Relaxed structures: Fm-3m Pt(111) on Immm Sr2PdO3(001)

9 cells of Pt(111) on 4 of Sr2PdO3(001), with [1-10] along [010]; the film is strained by −2.7% and −4.3% in the plane and +4.8% along its normal. The learned potential PET-MAD placed the film on the substrate, for up to three pairs of terminations. DFT then relaxed up to 6 Å on each side of the interface, with the rest of the substrate held and the rest of the film rigid, and the same atoms of each slab alone.

The interface (O48Pd16Pt54Sr32), relaxed in r2SCAN+rVV10:
150
Lattice="0 7.9849 0 -7.0367 -3.9924 0 0 0 51.2" pbc="T T F"
O -5.276 -1.996 6.551
O -5.276 1.996 6.551
O -1.757 1.996 6.551
O -1.757 5.989 6.551
Sr -3.522 -0.002 6.69
Sr -0.003 -0.002 6.69
Sr -3.522 3.991 6.69
Sr -0.003 3.991 6.69
O -5.284 -0.001 8.507
O -1.766 -0.001 8.507
O -5.284 3.991 8.507
O -1.766 3.991 8.507
Pd -5.275 -1.998 8.589
Pd -5.275 1.994 8.589
Pd -1.757 1.994 8.589
Pd -1.757 5.987 8.589
Sr -3.521 -0.001 10.453
Sr -0.003 -0.001 10.453
Sr -3.521 3.992 10.453
Sr -0.003 3.992 10.453
O -5.276 -1.998 10.637
O -5.276 1.995 10.637
O -1.758 1.995 10.637
O -1.758 5.987 10.637
O -3.518 0 12.917
O 0 0 12.917
O -3.518 3.992 12.917
O 0 3.992 12.917
Sr -5.277 -1.996 13.086
Sr -5.277 1.996 13.086
Sr -1.759 1.996 13.086
Sr -1.759 5.989 13.086
O -3.518 -1.996 14.966
Pd -3.518 0 14.966
Pd 0 0 14.966
O -3.518 1.996 14.966
O 0 1.996 14.966
Pd -3.518 3.992 14.966
Pd 0 3.992 14.966
O 0 5.989 14.966
Sr -5.277 -1.996 16.845
Sr -5.277 1.996 16.845
Sr -1.759 1.996 16.845
Sr -1.759 5.989 16.845
O -3.518 0 17.015
O 0 0 17.015
O -3.518 3.992 17.015
O 0 3.992 17.015
O -5.277 -1.996 19.306
O -5.277 1.996 19.306
O -1.759 1.996 19.306
O -1.759 5.989 19.306
Sr -3.518 0 19.476
Sr 0 0 19.476
Sr -3.518 3.992 19.476
Sr 0 3.993 19.476
Pd -5.277 -1.996 21.355
O -5.277 0 21.355
O -1.759 0 21.355
Pd -5.277 1.996 21.355
Pd -1.759 1.996 21.355
O -5.277 3.992 21.355
O -1.759 3.992 21.355
Pd -1.759 5.989 21.355
Sr -3.518 0 23.235
Sr 0 0 23.235
Sr -3.518 3.992 23.235
Sr 0 3.992 23.235
O -5.277 -1.996 23.404
O -5.277 1.996 23.404
O -1.759 1.996 23.404
O -1.759 5.989 23.404
O -3.526 -0.002 25.661
O -3.548 3.99 25.659
O -0.02 3.987 25.678
O -0.027 0 25.759
Sr -5.25 -1.989 25.876
Sr -5.248 1.985 25.873
Sr -1.738 2.003 25.87
Sr -1.739 5.978 25.868
Pd -3.555 -0.004 27.724
Pd -3.557 3.989 27.723
Pd -0.05 3.99 27.745
O -6.904 -2.004 27.819
Pd -0.046 -0.004 27.801
O -6.903 1.997 27.805
O -3.397 1.993 27.753
O -3.402 5.985 27.752
Sr -5.241 -1.971 29.704
O -3.537 -0.004 29.721
Sr -5.236 1.955 29.682
Sr -1.756 2.025 29.698
O -3.545 3.989 29.716
Sr -1.761 5.949 29.688
O -0.032 3.99 29.751
O -0.03 0.006 29.972
Pt -6.947 3.834 32.213
Pt -6.963 1.168 32.534
Pt -6.965 -1.464 32.596
Pt -4.606 -0.134 32.601
Pt -4.598 2.532 32.644
Pt -2.277 3.854 32.608
Pt -2.277 1.189 32.657
Pt -4.612 5.184 32.663
Pt -2.281 6.525 32.676
Pt -6.6 2.709 34.804
Pt -6.593 -2.654 34.98
Pt -6.59 0.018 35.032
Pt -1.895 2.671 35.049
Pt -4.248 -1.323 35.05
Pt -1.895 0.005 35.068
Pt -4.25 1.334 35.067
Pt -4.242 3.993 35.079
Pt -1.892 5.327 35.068
Pt -6.469 -1.241 37.433
Pt -6.471 1.432 37.381
Pt -1.772 1.421 37.442
Pt -6.469 4.077 37.368
Pt -4.126 5.417 37.447
Pt -4.128 0.09 37.456
Pt -4.127 2.751 37.455
Pt -1.774 4.082 37.453
Pt -1.773 6.744 37.452
Pt -6.283 -2.489 39.845
Pt -3.937 -1.159 39.845
Pt -6.283 0.172 39.845
Pt -1.592 0.172 39.845
Pt -3.937 1.503 39.845
Pt -6.283 2.834 39.845
Pt -1.592 2.834 39.845
Pt -3.937 4.165 39.845
Pt -1.592 5.495 39.845
Pt -5.511 -1.161 42.212
Pt -3.165 0.169 42.212
Pt -5.511 1.5 42.212
Pt -0.819 1.5 42.212
Pt -3.165 2.831 42.212
Pt -5.511 4.162 42.212
Pt -0.819 4.162 42.212
Pt -3.165 5.493 42.212
Pt -0.819 6.823 42.212
Pt -4.739 -2.491 44.627
Pt -2.394 -1.16 44.627
Pt -4.739 0.171 44.627
Pt -0.048 0.171 44.627
Pt -2.394 1.502 44.627
Pt -4.739 2.833 44.627
Pt -0.048 2.833 44.627
Pt -2.394 4.164 44.627
Pt -0.048 5.494 44.627

The strained slab of Fm-3m Pt(111) alone (Pt54), relaxed in r2SCAN+rVV10:
54
Lattice="0 7.9849 0 -7.0367 -3.9924 0 0 0 25.6" pbc="T T F"
Pt -6.962 -1.44 6.807
Pt -4.616 -0.109 6.807
Pt -6.962 1.222 6.807
Pt -2.271 1.222 6.807
Pt -4.616 2.552 6.807
Pt -6.962 3.883 6.807
Pt -2.271 3.883 6.808
Pt -4.616 5.214 6.807
Pt -2.271 6.545 6.807
Pt -6.616 -2.719 9.225
Pt -4.27 -1.388 9.224
Pt -6.616 -0.057 9.224
Pt -1.925 -0.057 9.224
Pt -4.27 1.274 9.224
Pt -6.616 2.605 9.224
Pt -1.925 2.605 9.225
Pt -4.27 3.936 9.225
Pt -1.925 5.266 9.225
Pt -6.522 -1.364 11.617
Pt -4.177 -0.033 11.617
Pt -6.522 1.298 11.617
Pt -1.831 1.298 11.617
Pt -4.177 2.628 11.617
Pt -6.522 3.959 11.617
Pt -1.831 3.959 11.617
Pt -4.177 5.29 11.617
Pt -1.831 6.621 11.617
Pt -6.374 -2.667 14.023
Pt -4.029 -1.337 14.023
Pt -6.374 -0.006 14.023
Pt -1.683 -0.006 14.023
Pt -4.029 1.325 14.023
Pt -6.374 2.656 14.023
Pt -1.683 2.656 14.023
Pt -4.029 3.987 14.023
Pt -1.683 5.317 14.023
Pt -5.602 -1.339 16.39
Pt -3.256 -0.009 16.39
Pt -5.602 1.322 16.39
Pt -0.91 1.322 16.39
Pt -3.256 2.653 16.39
Pt -5.602 3.984 16.39
Pt -0.91 3.984 16.39
Pt -3.256 5.315 16.39
Pt -0.91 6.646 16.39
Pt -4.83 -2.669 18.805
Pt -2.485 -1.338 18.805
Pt -4.83 -0.007 18.805
Pt -0.139 -0.007 18.805
Pt -2.485 1.324 18.805
Pt -4.83 2.655 18.805
Pt -0.139 2.655 18.805
Pt -2.485 3.986 18.805
Pt -0.139 5.316 18.805
